Relaxed crystal structures

Ta26Cu (Im-3m), no spin, relaxed in r2SCAN:
{"group": "Im-3m", "cell": {"a": 9.882}, "sites": [["Cu", "2a", 0, 0, 0], ["Ta", "12e", 0.3348, 0, 0], ["Ta", "24h", 0, 0.3328, 0.3328], ["Ta", "16f", 0.1664, 0.1664, 0.1664]]}

HfW2C2 (R-3m), relaxed in r2SCAN:
{"group": "R-3m", "cell": {"a": 3.093, "c": 22.334}, "sites": [["Hf", "3a", 0, 0, 0], ["W", "6c", 0, 0, 0.2177], ["C", "6c", 0, 0, 0.3971]]}

HfTa2C2 (P63mc), relaxed in r2SCAN:
{"group": "P6_3mc", "cell": {"a": 3.177, "c": 15.25}, "sites": [["Hf", "2b", "1/3", "2/3", 0.25], ["Ta", "2a", 0, 0, 0.0807], ["Ta", "2b", "1/3", "2/3", 0.9177], ["C", "2b", "1/3", "2/3", 0.6562], ["C", "2a", 0, 0, 0.3407]]}

HfTa2C2 (P63mc), no spin, relaxed in r2SCAN:
{"group": "P6_3mc", "cell": {"a": 3.177, "c": 15.246}, "sites": [["Hf", "2b", "1/3", "2/3", 0], ["Ta", "2a", 0, 0, 0.1693], ["Ta", "2b", "1/3", "2/3", 0.3324], ["C", "2a", 0, 0, 0.4093], ["C", "2b", "1/3", "2/3", 0.5938]]}

HfTa2C2 (R-3m), relaxed in PBEsol:
{"group": "R-3m", "cell": {"a": 3.156, "c": 22.67}, "sites": [["Hf", "3a", 0, 0, 0], ["Ta", "6c", 0, 0, 0.22], ["C", "6c", 0, 0, 0.395]]}

Hf27CuC26 (Fm-3m), no spin, relaxed in r2SCAN:
{"group": "Fm-3m", "cell": {"a": 13.988}, "sites": [["Cu", "4a", 0, 0, 0], ["C", "48h", 0, 0.167, 0.167], ["C", "24e", 0.3336, 0, 0], ["C", "32f", 0.3333, 0.3333, 0.3333], ["Hf", "4b", 0.5, 0.5, 0.5], ["Hf", "24e", 0.1785, 0, 0], ["Hf", "32f", 0.1665, 0.1665, 0.1665], ["Hf", "48i", 0.5, 0.1669, 0.1669]]}

HfTa2B2 (P42/mnm), relaxed in r2SCAN:
{"group": "P4_2/mnm", "cell": {"a": 6.281, "c": 6.661}, "sites": [["Hf", "4f", 0.3196, 0.3196, 0], ["Ta", "4g", 0.1793, 0.8207, 0], ["Ta", "4d", 0, 0.5, 0.25], ["B", "8j", 0.1053, 0.1053, 0.2491]]}

Hf2TaB2 (P4/mbm), no spin, relaxed in r2SCAN:
{"group": "P4/mbm", "cell": {"a": 6.375, "c": 3.412}, "sites": [["Hf", "4g", 0.1816, 0.6816, 0], ["Ta", "2b", 0, 0, 0.5], ["B", "4h", 0.3964, 0.8964, 0.5]]}

HfZr2N2 (R-3m), relaxed in r2SCAN:
{"group": "R-3m", "cell": {"a": 3.242, "c": 23.644}, "sites": [["Hf", "3a", 0, 0, 0], ["Zr", "6c", 0, 0, 0.2217], ["N", "6c", 0, 0, 0.3863]]}
